Relaxed structures from a DFT study of a Si dangling bond (backed by two Si and one O) near the interface of HfO2/SiO2 on Si(001)

They can include metastable forms and reference structures, such as a clean host or a free molecule. Learned potentials proposed many of the starting structures, and made any amorphous part.

A reaction's end (H5Hf33O130Si122, charge -1), relaxed in r2SCAN:
290
Lattice="10.8885 0 0 0 10.8885 0 1.0762 -0.3654 37.9438" pbc="T T T"
O 3.061 8.228 0.034
Si 1.581 1.49 0.15
Si 3.996 3.662 0.246
O 8.391 8.018 0.199
Si 9.493 9.216 0.294
Si 2.033 7.015 0.399
Si 7.237 6.912 0.509
Si 7.524 1.755 0.558
Si 9.224 3.494 0.599
Si 4.116 9.385 0.556
Si 0.289 8.111 1.582
Si 0.176 2.546 1.731
Si 5.678 2.687 1.669
Si 3.016 5.317 1.668
Si 8.474 10.836 1.71
Si 2.884 0.067 1.782
Si 8.343 5.301 1.795
Si 5.667 8.11 1.768
Si 1.577 3.982 3.013
Si 9.831 6.71 2.997
Si 4.373 1.279 3.085
Si 4.362 6.664 3.095
Si 1.611 9.457 3.054
Si 7.074 9.476 3.072
Si 9.824 1.2 3.168
Si 6.958 4.016 3.154
Si 8.395 2.613 4.427
Si 2.979 2.654 4.395
Si 0.264 5.359 4.403
Si 2.955 8.056 4.394
Si 8.458 8.077 4.382
Si 5.675 5.37 4.534
Si 0.287 10.749 4.502
Si 5.72 10.821 4.451
Si 1.639 1.29 5.793
Si 7.061 1.276 5.819
Si 4.286 3.999 5.823
Si 9.771 4.002 5.768
Si 1.609 6.716 5.779
Si 7.089 6.751 5.802
Si 4.326 9.436 5.769
Si 9.778 9.413 5.814
Si 0.253 2.648 7.14
Si 5.682 2.643 7.146
Si 2.952 5.382 7.162
Si 8.429 5.365 7.159
Si 0.253 8.057 7.157
Si 5.703 8.105 7.152
Si 2.987 10.814 7.157
Si 8.425 10.801 7.151
Si 4.351 1.293 8.525
Si 9.771 1.283 8.503
Si 1.599 4.029 8.511
Si 7.039 4.002 8.505
Si 4.334 6.73 8.511
Si 9.78 6.724 8.539
Si 1.61 9.438 8.5
Si 7.067 9.466 8.521
Si 2.996 2.698 9.849
Si 11.109 10.783 9.845
Si 5.731 -0.051 9.88
Si 8.388 2.631 9.864
Si 5.691 5.366 9.875
Si 11.135 5.367 9.896
Si 2.991 8.106 9.87
Si 8.41 8.098 9.89
Si 1.606 1.299 11.094
Si 9.718 4.013 11.21
Si 7.027 6.742 11.237
Si 1.621 6.75 11.23
Si 4.388 9.469 11.212
Si 7.063 1.288 11.3
Si 4.356 4.029 11.285
Si 9.747 9.463 11.281
Si 3.01 0.017 12.432
Si 11.098 2.584 12.443
Si 3.004 5.446 12.615
Si 8.377 5.393 12.593
Si 5.715 8.117 12.639
Si 11.151 8.106 12.598
Si 8.369 -0.106 12.708
Si 5.717 2.66 12.677
Si 1.563 3.976 13.718
Si 1.702 9.544 13.776
Si 9.817 1.264 13.945
Si 4.319 1.252 13.961
Si 9.768 6.752 13.95
Si 7.046 4.061 14.05
Si 4.284 6.864 14.058
Si 7.033 9.419 14.164
Si 2.657 2.464 15.082
Si 10.977 5.12 15.085
Si 0.592 0.133 15.184
Si 8.764 2.913 15.206
Si 5.881 5.72 15.319
Si 3.313 8.718 15.252
Si 5.134 10.338 15.266
Si 8.271 7.792 15.467
O 1.605 1.337 15.638
O 9.887 4.022 15.704
O 7.098 6.705 15.795
H 0.884 5.745 16.167
O 3.073 3.302 16.416
O 8.211 2.149 16.545
O 11.229 10.206 16.593
H 5.418 -0.129 16.669
O 5.109 5.392 16.723
O 2.531 8.618 16.731
O 8.941 8.079 16.953
Si 1.316 9.328 17.566
O 6.511 3.569 17.881
Si 7.879 2.714 18.021
Si 2.61 3.36 17.963
O 10.041 5.894 17.989
O 1.089 3.961 18.101
Si 5.327 4.643 18.125
Si 9.808 7.487 18.198
O 11.254 8.21 18.251
O 9.246 3.455 18.53
O 2.694 1.874 18.572
O 3.849 4.183 18.648
Si 10.52 4.486 18.656
O 1.975 10.238 18.735
O 7.428 1.523 18.991
O 5.948 5.58 19.293
Si 2.074 0.754 19.54
O 9.02 7.742 19.625
O 0.573 1.288 19.893
O 6.662 10.094 19.999
O 10.738 4.765 20.225
Si 7.53 0.566 20.271
O 9.129 0.286 20.441
Si 6.385 5.218 20.811
O 2.933 0.603 20.896
Si 10.391 1.063 21.057
O 7.831 4.565 21.088
Si 9.207 8.02 21.216
Hf 5.991 8.833 21.336
O 5.282 4.191 21.448
O 6.38 6.697 21.501
O 10.372 8.991 21.574
O 7.084 1.234 21.663
O 3.25 5.797 21.665
Hf 9.72 4.499 21.829
O 4.129 8.273 21.847
O 10.031 2.452 21.894
O 7.867 8.599 22.046
O 9.333 6.615 22.079
O 2.848 3.181 22.173
Si 3.885 4.405 22.198
O 1.538 7.728 22.16
O 11.037 0.317 22.344
Si 3.008 7.229 22.364
O 5.379 10.324 22.588
Hf 3.148 1.076 22.803
O 11.288 4.854 23.144
Hf 0.686 9.275 23.125
Hf 7.587 6.685 23.325
O 2.578 9.991 23.297
Hf 6.574 0.894 23.549
O 4.904 2.011 23.585
O 1.584 1.855 23.736
O 6.465 5.064 23.811
O 3.833 4.647 23.853
O 8.856 4.914 23.949
Hf 10.429 1.583 23.963
O 8.404 2.032 24.005
O 3.349 7.261 24.04
O 5.876 7.677 24.007
Hf 4.429 9.248 24.139
Hf 1.838 3.872 24.177
Hf 10.425 6.086 24.728
O 11.457 7.882 24.665
O 10.623 10.645 24.735
O 8.724 7.511 24.775
O 6.21 10.199 24.904
O 3.71 0.392 25.05
Hf 7.496 3.66 25.005
Hf 5.035 5.983 24.974
O 10.994 3.12 25.256
O 6.578 1.728 25.549
O 1.375 5.533 25.461
Hf 4.538 2.259 25.721
O 2.712 3.061 25.901
O 5.582 4.071 25.918
Hf 2.15 7.37 26.014
O 3.71 8.827 26.035
O 6.685 6.345 26.306
O 3.755 6.079 26.498
O 8.587 9.833 26.52
O 9.784 6.063 26.596
Hf 6.805 -0.178 26.771
O 1.443 0.828 26.834
Hf 8.291 7.653 26.776
Hf 10.509 10.473 26.795
O 7.99 3.83 26.891
O 1.28 9.179 26.868
Hf 3.007 10.532 26.908
O 9.91 1.507 27.034
Hf 0.932 2.77 27.165
O 4.684 0.949 27.344
O 6.477 8.884 27.561
Hf 6.504 4.988 27.88
O 9.973 8.023 28
O 1.943 6.966 28.067
O 7.259 1.205 28.194
O 10.385 3.983 28.177
O 2.233 3.858 28.312
Hf 8.87 2.57 28.375
O 4.896 3.743 28.433
Hf 3.378 5.53 28.492
O 8.017 6.252 28.519
Hf 9.95 5.925 28.742
O 5.216 6.459 28.84
O 2.766 9.801 28.872
O 10.612 10.399 28.87
Hf 0.832 8.581 28.981
Hf 5.587 1.957 29.201
O 0.916 1.934 29.316
O 7.29 3.551 29.385
Hf 5.735 8.402 29.391
O 5.401 10.57 29.664
O 3.713 1.59 29.875
O 11.061 7.011 30.1
Hf 2.335 3.041 30.199
O 9.282 1.973 30.262
O 2.897 5.178 30.373
O 7.353 8.249 30.355
Hf 3.598 10.454 30.534
Hf 10.89 0.564 30.576
O 9.513 4.782 30.66
O 4.38 8.559 30.893
O 0.903 9.435 30.884
O 5.823 2.608 31.21
Hf 7.903 3.334 31.394
O 1.924 0.944 31.582
O 1.005 3.771 31.613
Si 10.534 4.607 31.893
Si 7.682 8.464 31.924
O 3.465 3.451 32.076
O 7.047 5.027 32.056
O 9.857 0.149 32.242
O 9.146 7.908 32.184
Hf 11.138 7.956 32.154
O 2.361 7.291 32.253
O 7.437 10.017 32.268
Si 4.812 2.678 32.497
Hf 2.477 5.261 32.457
O 7.776 1.757 32.57
O 11.2 5.891 32.598
O 6.468 7.669 32.748
O 3.159 9.92 32.705
O 4.248 1.174 32.811
Si 8.383 0.305 32.886
O 9.634 3.71 32.949
O 4.684 6.027 32.922
Si 2.717 0.57 32.989
Hf 4.014 8.035 32.971
Si 6.332 6.016 33.084
O 5.479 3.38 33.804
O 11.146 8.777 33.947
O 1.894 0.924 34.291
O 2.432 5.283 34.405
O 8.257 0.116 34.503
O 7.106 5.925 34.513
Si 9.91 3.541 34.618
O 11.472 3.092 34.794
O 3.372 7.699 34.816
O 8.77 2.562 35.169
O 3.488 2.666 35.164
O 9.559 4.999 35.188
O 9.197 7.538 35.247
Si 1.906 2.213 35.323
Si 5.112 2.84 35.333
O 6.191 1.598 35.441
Si 2.414 6.521 35.447
Si 10.709 8.177 35.381
Si 7.804 1.292 35.521
Si 8.42 6.13 35.468
O 11.776 7.003 35.7
O 5.441 3.778 36.623
O 10.791 9.225 36.64
O 1.675 1.857 36.839
O 2.862 5.946 36.891
O 8.16 0.834 37.013
O 7.848 5.998 36.976
H 10.637 3.593 37.178
H 5.84 9.597 37.285
H 2.603 -0.181 37.351
O 4.025 2.081 37.888

A reaction's end (H5Hf33O130Si122, charge -1), relaxed in r2SCAN:
290
Lattice="10.8885 0 0 0 10.8885 0 1.0762 -0.3654 37.9438" pbc="T T T"
O 2.852 2.726 0.12
Si 4.23 9.452 0.073
O 8.332 8.088 0.186
Si 4.032 3.846 0.286
Si 9.464 9.253 0.271
Si 1.621 1.685 0.414
Si 2.038 7.072 0.359
Si 7.172 6.988 0.514
Si 7.518 1.794 0.571
Si 9.187 3.572 0.609
Si 0.264 8.146 1.536
Si 2.908 10.859 1.522
Si 5.673 2.765 1.649
Si 8.477 0.006 1.714
Si 3.042 5.471 1.711
Si 5.569 8.25 1.673
Si 0.119 2.743 1.835
Si 8.302 5.385 1.789
Si 4.253 1.344 2.936
Si 1.569 4.152 3.049
Si 9.791 6.79 2.981
Si 7.014 9.541 3.015
Si 1.564 9.552 2.961
Si 4.377 6.815 3.101
Si 9.789 1.285 3.182
Si 6.928 4.093 3.15
Si 2.939 2.726 4.347
Si 8.404 8.164 4.347
Si 5.629 0.017 4.354
Si 8.352 2.695 4.428
Si 0.221 5.482 4.422
Si 2.921 8.183 4.353
Si 5.642 5.458 4.52
Si 0.267 10.82 4.47
Si 4.288 9.534 5.741
Si 6.978 1.348 5.764
Si 1.61 1.365 5.765
Si 4.253 4.067 5.788
Si 9.738 4.084 5.76
Si 1.578 6.843 5.759
Si 7.062 6.827 5.785
Si 9.738 9.492 5.779
Si 2.955 0.01 7.141
Si 8.362 -0.013 7.1
Si 0.22 2.719 7.116
Si 5.639 2.717 7.125
Si 8.396 5.443 7.149
Si 2.913 5.465 7.118
Si 0.21 8.151 7.146
Si 5.665 8.184 7.12
Si 4.317 1.368 8.514
Si 9.719 1.353 8.462
Si 1.565 4.108 8.479
Si 7.002 4.074 8.484
Si 4.297 6.802 8.478
Si 9.748 6.801 8.525
Si 1.574 9.521 8.485
Si 7.028 9.539 8.494
Si 11.059 -0.029 9.819
Si 8.35 2.7 9.842
Si 2.957 2.776 9.827
Si 2.954 8.173 9.848
Si 5.694 0.015 9.864
Si 5.65 5.438 9.851
Si 11.101 5.435 9.877
Si 8.37 8.17 9.869
Si 1.563 1.373 11.068
Si 9.685 4.077 11.191
Si 1.587 6.814 11.213
Si 6.991 6.808 11.217
Si 4.353 9.528 11.197
Si 7.029 1.351 11.281
Si 4.319 4.098 11.266
Si 9.709 9.53 11.261
Si 2.966 0.079 12.403
Si 11.063 2.649 12.431
Si 2.966 5.507 12.604
Si 8.341 5.454 12.573
Si 5.681 8.173 12.63
Si 11.111 8.167 12.578
Si 8.332 -0.045 12.694
Si 5.679 2.722 12.655
Si 1.53 4.033 13.714
Si 1.668 9.601 13.753
Si 4.28 1.307 13.934
Si 9.786 1.319 13.931
Si 9.734 6.808 13.935
Si 7.014 4.114 14.031
Si 4.254 6.911 14.051
Si 7.003 9.476 14.156
Si 2.624 2.511 15.071
Si 10.938 5.175 15.076
Si 0.559 0.18 15.171
Si 8.729 2.963 15.192
Si 3.279 8.767 15.228
Si 5.095 10.394 15.244
Si 5.852 5.76 15.315
Si 8.24 7.84 15.463
O 1.57 1.385 15.627
O 9.845 4.077 15.694
O 7.061 6.758 15.783
H 0.838 5.801 16.162
O 3.053 3.328 16.415
O 8.176 2.188 16.527
H 5.367 -0.064 16.647
O 11.198 10.248 16.579
O 5.111 5.404 16.727
O 2.492 8.651 16.702
O 8.909 8.099 16.957
Si 1.284 9.361 17.545
O 6.47 3.549 17.912
Si 7.857 2.719 18.019
Si 2.587 3.383 17.96
O 10.025 5.916 18.001
O 1.063 3.979 18.09
Si 5.308 4.651 18.131
Si 9.784 7.509 18.198
O 11.224 8.246 18.239
O 9.219 3.474 18.519
O 2.675 1.9 18.579
O 3.821 4.213 18.646
Si 10.496 4.499 18.654
O 1.96 10.261 18.712
O 7.449 1.504 18.981
O 5.939 5.579 19.303
Si 2.064 0.765 19.535
O 9.003 7.75 19.634
O 11.45 1.287 19.902
O 6.661 10.08 19.999
O 10.721 4.753 20.227
Si 7.528 0.554 20.27
O 9.124 0.265 20.458
Si 6.382 5.197 20.816
O 2.927 0.593 20.887
Si 10.387 1.044 21.068
O 7.826 4.54 21.09
Si 9.195 8.001 21.228
Hf 5.993 8.81 21.329
O 5.279 4.166 21.449
O 6.38 6.671 21.517
O 10.365 8.963 21.595
O 7.071 1.222 21.66
O 3.248 5.769 21.672
Hf 9.716 4.476 21.836
O 10.028 2.429 21.91
O 4.138 8.242 21.877
O 9.319 6.591 22.083
O 7.857 8.581 22.061
O 2.846 3.153 22.179
Si 3.883 4.377 22.203
O 1.543 7.704 22.162
O 11.04 0.291 22.349
Si 3.009 7.197 22.377
O 5.385 10.29 22.589
Hf 3.144 1.045 22.8
Hf 0.687 9.244 23.136
O 11.288 4.824 23.155
Hf 7.582 6.65 23.34
O 2.579 9.964 23.297
Hf 6.574 0.861 23.55
O 4.899 1.971 23.594
O 1.586 1.823 23.744
O 6.467 5.023 23.824
O 3.834 4.616 23.859
Hf 10.431 1.55 23.973
O 8.404 1.993 24.014
O 8.856 4.878 23.958
O 5.876 7.633 24.04
O 3.345 7.223 24.052
Hf 4.432 9.21 24.141
Hf 1.841 3.838 24.186
Hf 10.425 6.043 24.746
O 11.457 7.839 24.67
O 10.628 10.61 24.742
O 8.726 7.465 24.796
O 6.216 10.159 24.904
Hf 7.497 3.619 25.02
Hf 5.037 5.938 24.991
O 3.713 0.345 25.063
O 10.995 3.083 25.268
O 1.377 5.491 25.475
O 6.577 1.684 25.555
Hf 4.538 2.208 25.735
O 2.714 3.019 25.907
O 5.582 4.023 25.93
Hf 2.153 7.327 26.022
O 3.712 8.783 26.041
O 6.695 6.284 26.327
O 3.756 6.034 26.511
O 8.595 9.781 26.532
O 9.786 6.007 26.617
Hf 6.81 -0.235 26.774
O 1.451 0.783 26.849
Hf 8.293 7.598 26.796
Hf 10.515 10.429 26.802
O 7.991 3.771 26.91
O 1.277 9.129 26.876
Hf 3.013 10.482 26.92
O 9.917 1.462 27.039
Hf 0.935 2.722 27.175
O 4.69 0.893 27.356
O 6.488 8.827 27.569
Hf 6.506 4.927 27.901
O 9.967 7.958 28.027
O 1.948 6.917 28.077
O 7.263 1.146 28.198
O 10.384 3.926 28.206
O 2.238 3.802 28.322
Hf 8.872 2.507 28.39
O 4.904 3.677 28.452
Hf 3.377 5.48 28.503
O 8.017 6.188 28.552
Hf 9.949 5.864 28.767
O 5.221 6.399 28.853
O 2.768 9.737 28.879
O 10.615 10.345 28.878
Hf 0.829 8.521 28.99
Hf 5.595 1.891 29.22
O 0.918 1.88 29.338
O 7.298 3.487 29.409
Hf 5.754 8.341 29.406
O 5.409 10.505 29.67
O 3.72 1.523 29.89
O 11.07 6.942 30.113
Hf 2.346 2.982 30.21
O 9.279 1.896 30.275
O 2.9 5.119 30.381
O 7.369 8.205 30.377
Hf 3.604 10.381 30.538
Hf 10.894 0.501 30.593
O 9.533 4.684 30.739
O 4.399 8.492 30.901
O 0.905 9.372 30.891
O 5.841 2.519 31.239
Hf 7.922 3.263 31.412
O 1.933 0.874 31.591
O 1.044 3.7 31.654
Si 7.703 8.407 31.948
Si 10.568 4.519 31.964
O 3.493 3.39 32.07
O 7.056 4.941 32.08
O 9.167 7.846 32.194
Hf 11.16 7.882 32.163
O 9.872 0.101 32.273
O 2.39 7.224 32.259
O 7.459 9.957 32.307
Si 4.82 2.605 32.518
Hf 2.512 5.198 32.475
O 7.798 1.708 32.611
O 11.23 5.828 32.623
O 3.171 9.847 32.696
O 6.492 7.598 32.765
Si 8.399 0.252 32.925
O 4.244 1.112 32.851
O 4.708 5.958 32.947
Si 2.722 0.49 32.993
Hf 4.037 7.97 32.994
O 9.739 3.608 33.057
Si 6.36 5.946 33.107
O 5.43 3.311 33.848
O 11.175 8.726 33.942
O 1.88 0.816 34.29
O 2.417 5.189 34.425
O 8.255 0.073 34.541
O 7.162 5.837 34.517
Si 9.961 3.45 34.733
O 3.377 7.597 34.814
O 11.488 2.901 35.064
O 8.76 2.517 35.229
O 9.23 7.472 35.232
O 3.471 2.542 35.306
O 9.612 4.925 35.273
Si 1.936 1.97 35.45
Si 5.1 2.792 35.385
Si 10.727 8.136 35.377
O 6.189 1.568 35.512
Si 8.458 6.068 35.493
Si 2.409 6.435 35.461
H 3.617 10.29 35.523
Si 7.799 1.24 35.567
O 11.787 6.962 35.713
H 4.315 10.3 35.794
O 5.429 3.802 36.617
O 10.798 9.215 36.61
O 1.853 1.274 36.902
O 2.838 5.874 36.916
O 7.849 5.992 36.987
O 8.178 0.796 37.054
H 10.725 3.622 37.211
O 4.107 7.893 37.838

A reaction's end (H5Hf33O130Si122, charge -1), relaxed in r2SCAN:
290
Lattice="10.8885 0 0 0 10.8885 0 1.0762 -0.3654 37.9438" pbc="T T T"
O 2.863 2.71 0.094
O 8.321 8.11 0.169
Si 4.024 3.855 0.279
Si 9.46 9.27 0.268
Si 1.579 1.744 0.408
Si 2.024 7.042 0.369
Si 4.1 9.387 0.428
Si 7.548 1.839 0.54
Si 7.203 6.972 0.504
Si 9.226 3.604 0.586
Si 0.25 8.136 1.534
Si 2.735 0.012 1.56
Si 5.717 2.833 1.601
Si 8.479 0.034 1.702
H 5.395 0.127 1.678
Si 3.015 5.446 1.723
Si 5.632 8.193 1.744
Si 8.327 5.387 1.796
Si 0.125 2.793 1.859
Si 4.508 1.109 2.665
Si 9.818 6.769 2.998
Si 1.505 9.527 3.003
Si 7.061 9.548 3.031
Si 1.615 4.113 3.114
Si 4.355 6.784 3.117
Si 9.802 1.294 3.175
Si 6.934 4.113 3.155
Si 3.056 2.631 4.269
Si 5.67 -0.014 4.385
Si 8.356 2.698 4.426
Si 0.248 5.464 4.435
Si 8.439 8.148 4.353
Si 2.923 8.184 4.369
Si 0.264 -0.041 4.503
Si 5.643 5.454 4.543
Si 1.655 1.399 5.744
Si 6.986 1.356 5.775
Si 4.228 4.044 5.767
Si 9.746 4.079 5.766
Si 1.583 6.84 5.776
Si 7.072 6.83 5.79
Si 4.297 9.535 5.757
Si 9.744 9.495 5.791
Si 2.955 0.019 7.139
Si 8.369 -0.006 7.109
Si 0.236 2.71 7.111
Si 5.637 2.731 7.12
Si 2.93 5.46 7.12
Si 5.671 8.18 7.13
Si 8.402 5.441 7.152
Si 0.218 8.157 7.156
Si 4.324 1.372 8.509
Si 9.732 1.356 8.466
Si 1.571 4.109 8.477
Si 7.005 4.073 8.487
Si 4.303 6.799 8.485
Si 9.753 6.802 8.527
Si 1.584 9.527 8.49
Si 7.033 9.542 8.498
Si 11.067 -0.026 9.824
Si 8.355 2.698 9.843
Si 2.963 2.777 9.826
Si 5.699 0.02 9.864
Si 5.657 5.438 9.856
Si 11.108 5.436 9.876
Si 2.963 8.176 9.85
Si 8.376 8.171 9.871
Si 1.571 1.376 11.071
Si 9.69 4.079 11.189
Si 1.593 6.816 11.212
Si 6.996 6.811 11.22
Si 4.359 9.534 11.199
Si 7.034 1.354 11.284
Si 4.324 4.097 11.268
Si 9.714 9.532 11.264
Si 2.972 0.082 12.407
Si 11.068 2.652 12.431
Si 2.972 5.509 12.603
Si 8.347 5.457 12.573
Si 5.686 8.178 12.632
Si 11.117 8.169 12.579
Si 8.337 -0.043 12.697
Si 5.684 2.723 12.658
Si 1.534 4.037 13.714
Si 1.673 9.604 13.755
Si 4.285 1.31 13.938
Si 9.791 1.323 13.931
Si 9.739 6.811 13.936
Si 7.019 4.118 14.031
Si 4.258 6.915 14.049
Si 7.007 9.479 14.158
Si 2.628 2.513 15.07
Si 10.943 5.178 15.077
Si 0.564 0.184 15.171
Si 8.735 2.968 15.191
Si 3.284 8.769 15.228
Si 5.098 10.396 15.247
Si 5.857 5.765 15.312
Si 8.243 7.843 15.461
O 1.575 1.388 15.631
O 9.851 4.08 15.699
O 7.065 6.761 15.787
H 0.843 5.803 16.163
O 3.056 3.333 16.414
O 8.178 2.195 16.527
O 11.201 10.251 16.58
H 5.371 -0.061 16.651
O 5.111 5.409 16.724
O 2.495 8.652 16.704
O 8.912 8.105 16.956
Si 1.287 9.363 17.544
O 6.472 3.558 17.915
Si 7.858 2.726 18.017
Si 2.589 3.388 17.958
O 10.027 5.92 18
O 1.065 3.98 18.092
Si 5.307 4.658 18.127
Si 9.786 7.513 18.195
O 11.226 8.25 18.242
O 9.22 3.478 18.523
O 2.681 1.906 18.579
O 3.822 4.219 18.646
Si 10.498 4.503 18.65
O 1.962 10.263 18.713
O 7.447 1.512 18.98
O 5.936 5.588 19.3
Si 2.067 0.769 19.53
O 9.002 7.751 19.632
O 0.565 1.293 19.898
O 6.664 10.084 19.993
O 10.723 4.76 20.224
Si 7.531 0.558 20.264
O 9.126 0.268 20.451
Si 6.38 5.202 20.811
O 2.929 0.597 20.884
Si 10.389 1.048 21.061
O 7.824 4.547 21.089
Si 9.194 8.004 21.224
Hf 5.994 8.813 21.32
O 5.278 4.169 21.445
O 6.376 6.675 21.515
O 10.361 8.968 21.593
O 7.075 1.223 21.657
O 3.246 5.773 21.667
Hf 9.715 4.48 21.828
O 10.027 2.432 21.906
O 4.139 8.247 21.879
O 9.32 6.595 22.083
O 7.854 8.582 22.057
O 2.843 3.158 22.175
Si 3.881 4.381 22.197
O 1.542 7.71 22.157
O 11.042 0.296 22.343
Si 3.007 7.201 22.372
O 5.387 10.291 22.583
Hf 3.142 1.049 22.794
O 11.286 4.828 23.15
Hf 0.686 9.249 23.13
Hf 7.579 6.652 23.334
O 2.579 9.969 23.294
Hf 6.573 0.864 23.543
O 4.898 1.974 23.587
O 1.584 1.827 23.74
O 6.464 5.025 23.819
O 3.833 4.618 23.854
Hf 10.429 1.554 23.964
O 8.403 1.997 24.011
O 8.854 4.881 23.954
O 3.342 7.225 24.048
O 5.875 7.634 24.038
Hf 4.432 9.211 24.132
Hf 1.839 3.842 24.179
Hf 10.423 6.048 24.737
O 11.456 7.844 24.665
O 10.626 10.614 24.736
O 8.724 7.469 24.789
O 6.214 10.162 24.898
Hf 7.496 3.623 25.013
Hf 5.035 5.94 24.985
O 3.711 0.351 25.059
O 10.993 3.087 25.262
O 1.374 5.496 25.469
O 6.575 1.687 25.55
Hf 4.536 2.213 25.727
O 2.712 3.024 25.902
O 5.581 4.027 25.927
Hf 2.151 7.331 26.014
O 3.71 8.787 26.034
O 6.693 6.288 26.321
O 3.754 6.038 26.506
O 8.593 9.785 26.525
O 9.784 6.011 26.609
Hf 6.809 -0.23 26.765
O 1.448 0.787 26.844
Hf 8.291 7.602 26.787
Hf 10.513 10.433 26.795
O 7.99 3.774 26.903
O 1.275 9.133 26.87
Hf 3.012 10.487 26.911
O 9.915 1.466 27.034
Hf 0.932 2.727 27.164
O 4.686 0.899 27.352
O 6.485 8.831 27.56
Hf 6.503 4.93 27.892
O 9.966 7.963 28.018
O 1.945 6.921 28.071
O 7.26 1.149 28.194
O 10.383 3.929 28.198
O 2.234 3.807 28.317
Hf 8.87 2.511 28.381
O 4.899 3.681 28.446
Hf 3.374 5.484 28.496
O 8.015 6.191 28.544
Hf 9.947 5.869 28.755
O 5.219 6.402 28.845
O 2.765 9.741 28.872
O 10.612 10.349 28.873
Hf 0.827 8.526 28.982
Hf 5.591 1.895 29.211
O 0.918 1.881 29.337
O 7.293 3.489 29.401
Hf 5.752 8.343 29.393
O 5.406 10.506 29.663
O 3.718 1.524 29.887
O 11.065 6.948 30.106
Hf 2.346 2.985 30.201
O 9.277 1.902 30.268
O 2.902 5.123 30.377
O 7.366 8.208 30.368
Hf 3.602 10.382 30.529
Hf 10.892 0.505 30.587
O 9.527 4.692 30.722
O 4.393 8.489 30.887
O 0.904 9.375 30.885
O 5.834 2.529 31.232
Hf 7.918 3.267 31.401
O 1.931 0.872 31.596
O 1.038 3.705 31.64
Si 10.562 4.525 31.946
Si 7.699 8.41 31.938
O 3.484 3.39 32.069
O 7.058 4.947 32.073
O 9.162 7.849 32.188
Hf 11.155 7.886 32.154
O 9.866 0.106 32.267
O 2.383 7.225 32.252
O 7.452 9.96 32.298
Si 4.816 2.611 32.513
Hf 2.501 5.198 32.466
O 7.788 1.712 32.599
O 11.224 5.83 32.614
O 3.187 9.848 32.693
O 6.489 7.602 32.758
Si 8.391 0.258 32.915
O 4.246 1.117 32.852
O 4.71 5.957 32.94
Si 2.727 0.488 32.99
O 9.73 3.613 33.037
Hf 4.037 7.964 32.974
Si 6.36 5.949 33.1
O 5.429 3.319 33.842
O 11.17 8.737 33.931
O 1.902 0.79 34.304
O 2.424 5.209 34.416
O 8.239 0.082 34.531
O 7.165 5.846 34.51
Si 9.958 3.455 34.711
O 3.388 7.62 34.811
O 11.484 2.897 35.029
O 8.752 2.532 35.212
O 9.232 7.481 35.227
O 3.465 2.548 35.293
O 9.62 4.932 35.254
Si 1.931 1.974 35.434
Si 5.093 2.806 35.38
Si 10.729 8.15 35.369
O 6.18 1.577 35.515
Si 8.466 6.072 35.481
Si 2.416 6.454 35.452
Si 7.795 1.256 35.556
O 11.793 6.978 35.7
O 5.412 3.823 36.605
O 10.8 9.226 36.604
O 1.829 1.299 36.894
O 2.832 5.88 36.906
O 8.187 0.804 37.037
O 7.86 5.991 36.978
H 10.804 3.698 37.214
H 5.844 9.598 37.17
O 4.157 7.827 37.84
